Relaxed structures: Pm-3m KMgF3(110) on Pnma LaGaO3(001)

2 cells of KMgF3(110) on 1 of LaGaO3(001), with [1-10] along [100]; the film is strained by −1.6% and −1.7% in the plane and +1.3% along its normal. The learned potential PET-MAD placed the film on the substrate, for up to three pairs of terminations. DFT then relaxed up to 6 Å on each side of the interface, with the rest of the substrate held and the rest of the film rigid, and the same atoms of each slab alone.

The interface (42 F, 14 Ga, 14 K, 14 La, 14 Mg and 42 O atoms), relaxed in r2SCAN+rVV10:
140
Lattice="5.4908 0 0 0 7.7711 0 0 0 51.84" pbc="T T F"
O 4.547 0.043 6.656
O 4.545 3.844 6.656
O 2.488 5.83 7.265
La 0.047 1.947 7.575
La 5.476 5.832 7.579
O 2.627 1.942 7.72
Ga 2.943 3.956 7.661
Ga 2.944 7.705 7.661
O 1.28 4.029 8.813
O 1.281 7.627 8.816
O 3.949 4.169 9.262
O 3.951 7.482 9.26
O 5.372 1.943 9.989
La 2.821 1.944 10.343
Ga 0.012 0.014 10.375
Ga 0.012 3.873 10.376
La 2.604 5.829 10.358
O 0.125 5.828 10.717
O 1.51 0.305 11.615
O 1.51 3.58 11.615
O 4.265 0.287 11.902
O 4.265 3.599 11.902
O 2.795 5.828 12.753
Ga 2.745 0 13.135
La 0.122 1.943 13.106
Ga 2.745 3.886 13.135
La 5.369 5.828 13.163
O 2.696 1.943 13.516
O 1.226 4.173 14.368
O 1.226 7.484 14.368
O 3.972 4.173 14.657
O 3.972 7.484 14.657
O 5.441 1.943 15.508
Ga 0 0 15.89
La 2.867 1.943 15.918
Ga 0 3.886 15.89
La 2.624 5.828 15.862
O 0.05 5.828 16.272
O 1.519 0.287 17.123
O 1.519 3.599 17.123
O 4.265 0.287 17.412
O 4.265 3.599 17.412
O 2.795 5.828 18.264
Ga 2.745 0 18.645
La 0.122 1.943 18.617
Ga 2.745 3.886 18.645
La 5.369 5.828 18.674
O 2.696 1.943 19.027
O 1.216 4.16 19.855
O 1.216 7.497 19.855
O 3.967 4.163 20.169
O 3.968 7.494 20.168
O 5.426 1.942 21.076
Ga 5.489 3.897 21.38
La 2.644 5.829 21.386
Ga 5.489 7.759 21.381
La 2.885 1.943 21.451
O 0.066 5.827 21.741
O 1.535 0.223 22.561
O 1.534 3.662 22.56
O 4.292 0.198 22.951
O 4.293 3.687 22.951
O 2.84 5.828 23.871
Ga 2.68 0.02 24.124
La 0.136 1.942 24.098
Ga 2.68 3.865 24.123
La 5.458 5.828 24.139
O 2.771 1.943 24.308
O 1.163 4.006 25.287
O 1.163 7.65 25.288
F 4.035 4.032 25.649
F 4.036 7.624 25.649
F 5.456 1.943 26.773
K 2.754 1.942 26.966
Mg 0.057 3.898 26.956
K 2.692 5.828 26.977
Mg 0.058 7.759 26.956
F 5.455 5.828 27.059
F 1.42 0.05 28.367
F 4.186 0.06 28.407
F 1.42 3.836 28.367
F 4.185 3.825 28.406
Mg 2.792 0.006 29.798
K 0.038 1.942 29.826
F 2.776 1.942 29.848
Mg 2.792 3.879 29.798
K 0.032 5.828 29.808
F 2.78 5.828 29.763
F 1.41 3.898 31.214
F 4.155 3.897 31.228
F 1.411 7.758 31.214
F 4.155 7.759 31.228
Mg 0.043 0 32.64
F 0.043 1.942 32.64
K 2.788 1.942 32.64
Mg 0.043 3.885 32.64
F 0.043 5.828 32.64
K 2.788 5.828 32.64
F 1.416 0 34.054
F 4.161 0 34.054
F 1.416 3.885 34.054
F 4.161 3.885 34.054
Mg 2.788 0 35.468
K 0.043 1.942 35.468
F 2.788 1.942 35.468
Mg 2.788 3.885 35.468
K 0.043 5.828 35.468
F 2.788 5.828 35.468
F 1.416 0 36.883
F 4.161 0 36.883
F 1.416 3.885 36.883
F 4.161 3.885 36.883
Mg 0.043 0 38.297
F 0.043 1.942 38.297
K 2.788 1.942 38.297
Mg 0.043 3.885 38.297
F 0.043 5.828 38.297
K 2.788 5.828 38.297
F 1.416 0 39.711
F 4.161 0 39.711
F 1.416 3.885 39.711
F 4.161 3.885 39.711
Mg 2.793 0 41.142
K 0.073 1.94 41.105
F 2.783 1.943 41.13
Mg 2.793 3.886 41.142
K 0.073 5.826 41.105
F 2.783 5.828 41.13
F 4.254 0 42.436
F 4.254 3.886 42.436
F 1.521 0.001 42.671
F 1.521 3.886 42.671
Mg 5.478 0.001 43.902
Mg 5.478 3.887 43.902
F 0.281 1.944 44.043
F 0.281 5.83 44.043
K 2.907 1.946 44.155
K 2.907 5.832 44.155
F 4.134 0.002 45.195
F 4.134 3.888 45.195

The strained slab of Pm-3m KMgF3(110) alone (42 F, 14 K and 14 Mg atoms), relaxed in r2SCAN+rVV10:
70
Lattice="5.4908 0 0 0 7.7711 0 0 0 33.6" pbc="T T F"
F 4.123 0.001 7.089
F 4.123 3.885 7.089
K 2.91 1.943 8.107
K 2.911 5.829 8.106
F 0.276 1.943 8.238
F 0.276 5.828 8.234
Mg 5.483 0 8.359
Mg 5.483 3.886 8.359
F 1.535 3.886 9.581
F 1.535 7.77 9.581
F 4.276 3.886 9.843
F 4.276 7.769 9.843
Mg 2.8 -0.001 11.12
F 2.79 1.942 11.13
Mg 2.8 3.885 11.12
F 2.79 5.828 11.133
K 0.076 1.942 11.158
K 0.076 5.827 11.158
F 1.399 0 12.519
F 1.399 3.884 12.519
F 4.142 0 12.584
F 4.142 3.884 12.584
F 0.05 1.942 13.971
K 2.795 1.942 13.971
Mg 0.05 3.885 13.971
F 0.05 5.827 13.971
K 2.795 5.827 13.971
Mg 0.05 7.77 13.971
F 1.422 3.885 15.385
F 4.168 3.885 15.385
F 1.422 7.77 15.385
F 4.168 7.77 15.385
K 0.05 1.942 16.799
F 2.795 1.942 16.799
Mg 2.795 3.885 16.799
K 0.05 5.827 16.799
F 2.795 5.827 16.799
Mg 2.795 7.77 16.799
F 1.422 3.885 18.214
F 4.168 3.885 18.214
F 1.422 7.77 18.214
F 4.168 7.77 18.214
F 0.05 1.942 19.628
K 2.795 1.942 19.628
Mg 0.05 3.885 19.628
F 0.05 5.827 19.628
K 2.795 5.827 19.628
Mg 0.05 7.77 19.628
F 1.422 3.885 21.042
F 4.168 3.885 21.042
F 1.422 7.77 21.042
F 4.168 7.77 21.042
K 0.079 1.94 22.436
K 0.079 5.825 22.436
Mg 2.8 0 22.473
F 2.789 1.942 22.461
Mg 2.8 3.885 22.473
F 2.789 5.828 22.461
F 4.26 -0.001 23.767
F 4.26 3.885 23.767
F 1.528 0 24.002
F 1.528 3.886 24.002
Mg 5.484 0.001 25.234
Mg 5.484 3.886 25.234
F 0.288 1.943 25.374
F 0.288 5.829 25.374
K 2.914 1.946 25.486
K 2.914 5.831 25.486
F 4.141 0.002 26.526
F 4.141 3.887 26.526

The interface (42 F, 14 Ga, 14 K, 14 La, 14 Mg and 42 O atoms), relaxed in r2SCAN+rVV10:
140
Lattice="5.4908 0 0 0 7.7711 0 0 0 51.84" pbc="T T F"
O 0.704 3.737 6.612
O 4.388 7.751 6.586
O 2.873 5.605 7.272
La 5.369 1.809 7.628
Ga 2.332 3.85 7.574
La 5.309 5.69 7.575
Ga 2.888 7.601 7.639
O 2.819 2.04 7.773
O 1.222 7.546 8.483
O 4.173 4.099 9.125
O 1.477 4.109 9.223
O 3.905 7.564 9.283
O 0.019 1.887 10.048
La 2.812 2.017 10.361
Ga 0.026 3.872 10.44
La 2.698 5.786 10.399
Ga 5.462 0.005 10.469
O 0.095 5.875 10.765
O 1.559 0.274 11.594
O 1.473 3.578 11.761
O 4.265 0.287 11.952
O 4.265 3.599 11.952
O 2.795 5.828 12.804
Ga 2.745 0 13.185
La 0.122 1.943 13.157
Ga 2.745 3.886 13.185
La 5.369 5.828 13.214
O 2.696 1.943 13.567
O 1.226 4.173 14.419
O 1.226 7.484 14.419
O 3.972 4.173 14.707
O 3.972 7.484 14.707
O 5.441 1.943 15.559
Ga 0 0 15.94
Ga 0 3.886 15.94
La 2.624 5.828 15.912
La 2.867 1.943 15.969
O 0.05 5.828 16.322
O 1.519 0.287 17.174
O 1.519 3.599 17.174
O 4.265 0.287 17.462
O 4.265 3.599 17.462
O 2.795 5.828 18.314
Ga 2.745 0 18.696
La 0.122 1.943 18.667
Ga 2.745 3.886 18.696
La 5.369 5.828 18.724
O 2.696 1.943 19.077
O 1.189 7.491 19.883
O 1.326 4.163 20.035
O 4.069 4.175 20.094
O 3.932 7.542 20.251
O 0.046 1.942 21.14
Ga 5.469 3.898 21.432
Ga 5.485 7.763 21.437
La 2.788 1.928 21.486
La 2.678 5.801 21.455
O 5.449 5.836 21.779
O 1.575 0.128 22.569
O 4.048 3.613 22.701
O 1.286 3.783 22.941
O 4.312 0.242 23.05
O 2.85 5.835 23.954
Ga 2.654 0.025 24.18
La 0.057 1.979 24.189
Ga 2.866 3.859 24.193
La 5.464 5.834 24.177
O 2.609 1.95 24.35
O 1.129 7.632 25.323
O 4.356 3.941 25.378
F 1.466 4.053 25.69
F 4.012 7.707 25.734
F 0.058 1.948 26.877
K 2.774 1.96 27.033
Mg 5.456 3.906 27.033
K 2.76 5.838 27.047
Mg 0.069 7.763 27.016
F 5.48 5.836 27.112
F 1.434 0.042 28.423
F 4.107 3.844 28.447
F 4.195 0.064 28.479
F 1.348 3.858 28.468
F 2.766 5.838 29.84
Mg 2.78 0.015 29.865
K 0.019 1.95 29.889
F 2.756 1.952 29.907
Mg 2.747 3.89 29.87
K 0.017 5.84 29.875
F 4.132 0.001 31.298
F 1.388 3.905 31.295
F 4.132 3.903 31.286
F 1.387 7.769 31.279
Mg 0.015 0.009 32.708
F 0.015 1.951 32.708
K 2.761 1.951 32.708
Mg 0.015 3.894 32.708
F 0.015 5.837 32.708
K 2.761 5.837 32.708
F 1.388 0.009 34.122
F 4.134 0.009 34.122
F 1.388 3.894 34.122
F 4.134 3.894 34.122
Mg 2.761 0.009 35.537
K 0.015 1.951 35.537
F 2.761 1.951 35.537
Mg 2.761 3.894 35.537
K 0.015 5.837 35.537
F 2.761 5.837 35.537
F 1.388 0.009 36.951
F 4.134 0.009 36.951
F 1.388 3.894 36.951
F 4.134 3.894 36.951
Mg 0.015 0.009 38.365
F 0.015 1.951 38.365
K 2.761 1.951 38.365
Mg 0.015 3.894 38.365
F 0.015 5.837 38.365
K 2.761 5.837 38.365
F 1.388 0.009 39.779
F 4.134 0.009 39.779
F 1.388 3.894 39.779
F 4.134 3.894 39.779
Mg 2.756 0.009 41.21
K 5.477 1.949 41.173
F 2.767 1.952 41.198
Mg 2.756 3.895 41.21
F 2.767 5.837 41.198
K 5.477 5.835 41.173
F 1.295 0.009 42.504
F 1.295 3.895 42.504
F 4.028 0.01 42.739
F 4.028 3.896 42.739
Mg 0.071 0.01 43.971
Mg 0.071 3.896 43.971
F 5.268 1.953 44.111
F 5.268 5.839 44.111
K 2.642 1.955 44.223
K 2.642 5.841 44.223
F 1.415 0.011 45.263
F 1.415 3.897 45.263
